Relaxed structures from a DFT study of interstitial H inside the layer in free-standing monolayer 1T-ZrS2

They can include metastable forms and reference structures, such as a clean host or a free molecule. Learned potentials proposed many of the starting structures, and made any amorphous part.

A slab (HS72Zr36, charge +1), relaxed in rev-vdW-DF2:
109
Lattice="21.9866 0 0 -10.9933 19.041 0 0 0 19" pbc="T T F"
S 0 4.235 8.033
S 3.687 4.233 8.044
S 18.301 4.233 8.042
S -1.844 7.401 8.022
S 1.844 7.4 8.022
S 5.509 7.398 8.049
S 16.477 7.398 8.048
S -3.675 10.57 8.023
S 0 10.578 8.006
S 3.674 10.569 8.022
S 7.339 10.558 8.044
S 14.648 10.559 8.045
S 5.494 13.749 8.033
S -5.495 13.751 8.036
S -1.831 13.764 8.022
S 1.829 13.764 8.021
S -3.653 16.944 8.044
S -0.001 16.94 8.047
S 3.652 16.943 8.042
S 10.995 16.926 8.031
S 1.829 1.062 8.088
S 5.486 1.052 8.086
S 9.159 1.062 8.073
S 12.826 1.062 8.071
S 16.5 1.052 8.082
S 20.159 1.061 8.085
S 7.332 4.228 8.074
S 10.993 4.232 8.073
S 14.654 4.228 8.071
S 9.165 7.404 8.074
S 12.82 7.405 8.073
S 10.993 10.591 8.086
S 9.157 13.754 8.091
S 12.831 13.754 8.092
S -7.329 16.92 8.091
S 7.331 16.919 8.089
H 10.986 16.92 9.42
Zr 7.336 0.013 9.529
Zr 10.994 0.006 9.525
Zr 14.652 0.012 9.527
Zr -1.866 3.229 9.475
Zr 1.867 3.228 9.475
Zr 5.51 3.173 9.531
Zr 9.166 3.176 9.527
Zr 12.821 3.176 9.525
Zr 16.476 3.172 9.527
Zr 7.334 6.344 9.525
Zr 10.993 6.341 9.527
Zr 14.653 6.343 9.524
Zr -3.674 6.362 9.497
Zr 0 6.366 9.465
Zr 3.673 6.362 9.499
Zr -5.488 9.504 9.499
Zr -1.828 9.522 9.46
Zr 1.828 9.523 9.46
Zr 5.488 9.505 9.499
Zr 9.168 9.509 9.531
Zr 12.817 9.508 9.53
Zr 7.296 12.636 9.476
Zr 14.689 12.635 9.478
Zr -3.647 12.684 9.465
Zr 0 12.689 9.459
Zr 3.647 12.684 9.464
Zr -5.43 15.868 9.478
Zr -1.814 15.868 9.498
Zr 1.814 15.868 9.497
Zr 5.43 15.869 9.476
Zr 3.671 0.002 9.566
Zr 18.318 0.002 9.561
Zr 0 0.187 9.599
Zr 10.993 12.685 9.567
Zr -8.999 15.773 9.606
Zr 8.997 15.771 9.606
S -1.827 5.31 10.94
S 1.825 5.31 10.941
S -3.65 8.471 10.942
S -0.001 8.471 10.919
S 3.649 8.471 10.943
S -5.475 11.631 10.942
S -1.825 11.632 10.919
S 1.824 11.632 10.919
S 5.475 11.631 10.941
S -3.649 14.794 10.941
S 0 14.793 10.941
S 3.649 14.795 10.939
S 3.653 2.136 10.972
S 7.329 2.116 10.983
S 10.994 2.114 10.979
S 14.658 2.115 10.981
S 18.333 2.136 10.97
S 0 2.204 10.989
S 5.487 5.297 10.966
S 9.16 5.29 10.98
S 12.827 5.289 10.979
S 16.499 5.297 10.963
S 7.317 8.466 10.966
S 10.993 8.462 10.984
S 14.67 8.466 10.965
S 9.137 11.636 10.974
S 12.848 11.635 10.974
S -7.251 14.765 10.994
S 7.249 14.764 10.992
S 10.993 14.841 10.965
S -9.189 17.968 10.962
S -5.485 17.964 10.973
S -1.829 17.971 10.965
S 1.83 17.971 10.963
S 5.485 17.963 10.97
S 9.187 17.969 10.961

A slab (HS72Zr36, net moment 1 μB), relaxed in rev-vdW-DF2:
109
Lattice="21.9866 0 0 -10.9933 19.041 0 0 0 19" pbc="T T F"
S 0 4.239 8.03
S 3.682 4.235 8.03
S 18.304 4.234 8.028
S -1.842 7.402 8.023
S 1.842 7.402 8.023
S 5.508 7.397 8.043
S 16.478 7.398 8.041
S -3.671 10.571 8.022
S 0 10.578 8.006
S 3.671 10.57 8.022
S 7.334 10.56 8.028
S 14.651 10.561 8.027
S -5.49 13.748 8.028
S 5.488 13.748 8.029
S -1.83 13.762 8.022
S 1.828 13.762 8.022
S -3.653 16.941 8.028
S -0.001 16.939 8.042
S 3.652 16.94 8.027
S 10.996 16.928 8.006
S 1.829 1.065 8.074
S 5.488 1.054 8.07
S 9.16 1.062 8.061
S 12.825 1.061 8.06
S 16.499 1.053 8.069
S 20.158 1.064 8.074
S 7.331 4.229 8.062
S 10.993 4.231 8.056
S 14.655 4.229 8.06
S 9.164 7.403 8.061
S 12.822 7.403 8.06
S 10.993 10.588 8.068
S 9.153 13.752 8.073
S 12.832 13.752 8.073
S -7.325 16.921 8.074
S 7.324 16.919 8.073
H 10.991 16.925 9.4
Zr 3.667 0.002 9.545
Zr 7.332 0.009 9.518
Zr 10.993 0.005 9.514
Zr 14.653 0.01 9.517
Zr 18.32 0.002 9.544
Zr -1.863 3.227 9.473
Zr 1.864 3.227 9.475
Zr 5.507 3.172 9.519
Zr 9.164 3.175 9.515
Zr 12.823 3.175 9.514
Zr 16.48 3.172 9.517
Zr 7.333 6.344 9.515
Zr 10.993 6.343 9.515
Zr 14.654 6.344 9.513
Zr -3.673 6.361 9.495
Zr 0 6.365 9.469
Zr 3.672 6.36 9.496
Zr -5.489 9.507 9.493
Zr -1.829 9.523 9.466
Zr 1.828 9.523 9.467
Zr 5.487 9.505 9.495
Zr 9.167 9.512 9.517
Zr 12.819 9.511 9.516
Zr -7.299 12.64 9.47
Zr 7.296 12.638 9.471
Zr -3.649 12.685 9.468
Zr -0.001 12.689 9.466
Zr 3.648 12.685 9.468
Zr 10.993 12.689 9.544
Zr -5.436 15.868 9.471
Zr -1.818 15.868 9.494
Zr 1.814 15.868 9.494
Zr 5.431 15.869 9.472
Zr 0 0.183 9.586
Zr -9.004 15.776 9.585
Zr 8.998 15.773 9.585
S -1.828 5.308 10.94
S 1.826 5.309 10.941
S -3.655 8.469 10.948
S -0.001 8.47 10.926
S 3.653 8.469 10.95
S -5.478 11.631 10.938
S -1.827 11.633 10.925
S 1.826 11.633 10.925
S 5.476 11.631 10.939
S -3.651 14.796 10.939
S 0 14.798 10.948
S 3.649 14.796 10.939
S 10.993 14.836 10.948
S 9.183 17.97 10.948
S 3.655 2.132 10.964
S 7.328 2.115 10.978
S 10.993 2.115 10.969
S 14.659 2.115 10.976
S 18.331 2.132 10.963
S -0.001 2.196 10.994
S 5.49 5.296 10.96
S 9.16 5.29 10.969
S 12.826 5.29 10.968
S 16.496 5.296 10.958
S 7.319 8.465 10.958
S 10.993 8.464 10.976
S 14.666 8.465 10.957
S 9.141 11.636 10.962
S 12.844 11.637 10.961
S -7.259 14.769 10.991
S 7.258 14.768 10.992
S -9.183 17.971 10.951
S -5.487 17.966 10.963
S -1.83 17.974 10.959
S 1.83 17.974 10.958
S 5.487 17.967 10.962

A slab (HS72Zr36, charge -1), relaxed in rev-vdW-DF2:
109
Lattice="21.9866 0 0 -10.9933 19.041 0 0 0 19" pbc="T T F"
S 20.154 1.289 7.896
S 7.127 16.809 7.899
S 11.195 16.808 7.897
S 1.84 1.062 7.99
S 16.482 1.062 7.994
S 9.161 13.744 7.995
S 5.511 1.044 8.067
S 9.162 1.04 8.098
S 12.812 1.044 8.071
S 7.331 4.233 8.065
S 10.992 4.233 8.066
S -0.006 4.285 8.091
S 3.66 4.25 8.066
S 14.662 4.25 8.069
S 18.327 4.285 8.093
S 1.823 7.428 8.14
S 5.482 7.415 8.097
S 9.162 7.404 8.067
S 12.84 7.414 8.099
S 16.498 7.428 8.141
S 3.641 10.575 8.143
S 7.311 10.575 8.071
S 11.012 10.574 8.071
S 14.681 10.575 8.143
S 5.448 13.729 8.097
S 12.874 13.729 8.096
S -7.285 16.893 8.094
S -3.649 16.906 8.142
S -0.015 16.907 8.143
S 3.62 16.894 8.097
S -1.832 7.433 8.162
S -3.657 10.584 8.192
S -0.008 10.584 8.191
S -5.473 13.738 8.165
S -1.832 13.742 8.193
S 1.808 13.738 8.167
H 9.162 17.983 8.59
Zr 9.16 16.04 9.268
Zr 7.477 18.955 9.266
Zr 10.845 18.955 9.265
Zr 1.798 3.137 9.484
Zr 16.526 3.136 9.49
Zr 5.478 3.162 9.497
Zr 9.161 3.171 9.519
Zr 12.844 3.163 9.5
Zr 7.326 6.348 9.519
Zr 10.996 6.349 9.521
Zr 9.161 9.543 9.501
Zr 7.343 12.743 9.492
Zr 10.979 12.743 9.494
Zr -7.378 19.028 9.488
Zr 3.713 19.029 9.491
Zr 7.316 0.003 9.56
Zr 11.006 0.003 9.564
Zr -1.831 3.179 9.583
Zr 0.007 6.342 9.59
Zr 3.66 6.335 9.56
Zr 14.662 6.334 9.562
Zr 18.315 6.341 9.59
Zr -1.833 9.518 9.649
Zr 1.836 9.519 9.629
Zr 5.506 9.53 9.563
Zr 12.816 9.53 9.563
Zr 16.486 9.518 9.631
Zr 3.673 12.691 9.595
Zr 14.65 12.691 9.594
Zr -9.157 15.865 9.585
Zr -5.498 15.876 9.593
Zr -1.832 15.872 9.631
Zr 1.833 15.876 9.595
Zr 5.492 15.865 9.59
Zr -3.666 12.695 9.65
Zr 0.002 12.695 9.651
S -0.007 2.014 10.885
S 18.33 2.014 10.887
S 3.647 2.106 10.943
S 14.675 2.107 10.947
S 9.161 11.656 10.949
S 7.415 14.869 10.89
S 10.908 14.868 10.889
S -9.254 18.029 10.887
S 5.59 18.029 10.889
S 7.319 2.135 10.979
S 11.002 2.136 10.981
S 1.842 5.245 10.997
S 16.48 5.245 11
S -1.832 5.285 11.038
S 5.508 5.271 10.978
S 9.161 5.289 10.973
S 12.814 5.272 10.981
S 3.692 8.446 11.032
S 14.63 8.446 11.034
S 7.35 8.461 10.981
S 10.972 8.461 10.982
S 5.54 11.649 11.003
S 12.782 11.65 11.003
S -7.332 14.812 11.041
S 3.668 14.812 11.043
S -5.53 18.015 11
S -1.833 18.016 11.033
S 1.865 18.015 11.003
S 9.161 17.984 11.007
S -3.676 8.448 11.077
S 0.011 8.448 11.077
S -5.515 11.633 11.079
S -1.832 11.636 11.104
S 1.85 11.632 11.079
S -3.671 14.827 11.079
S 0.006 14.827 11.08
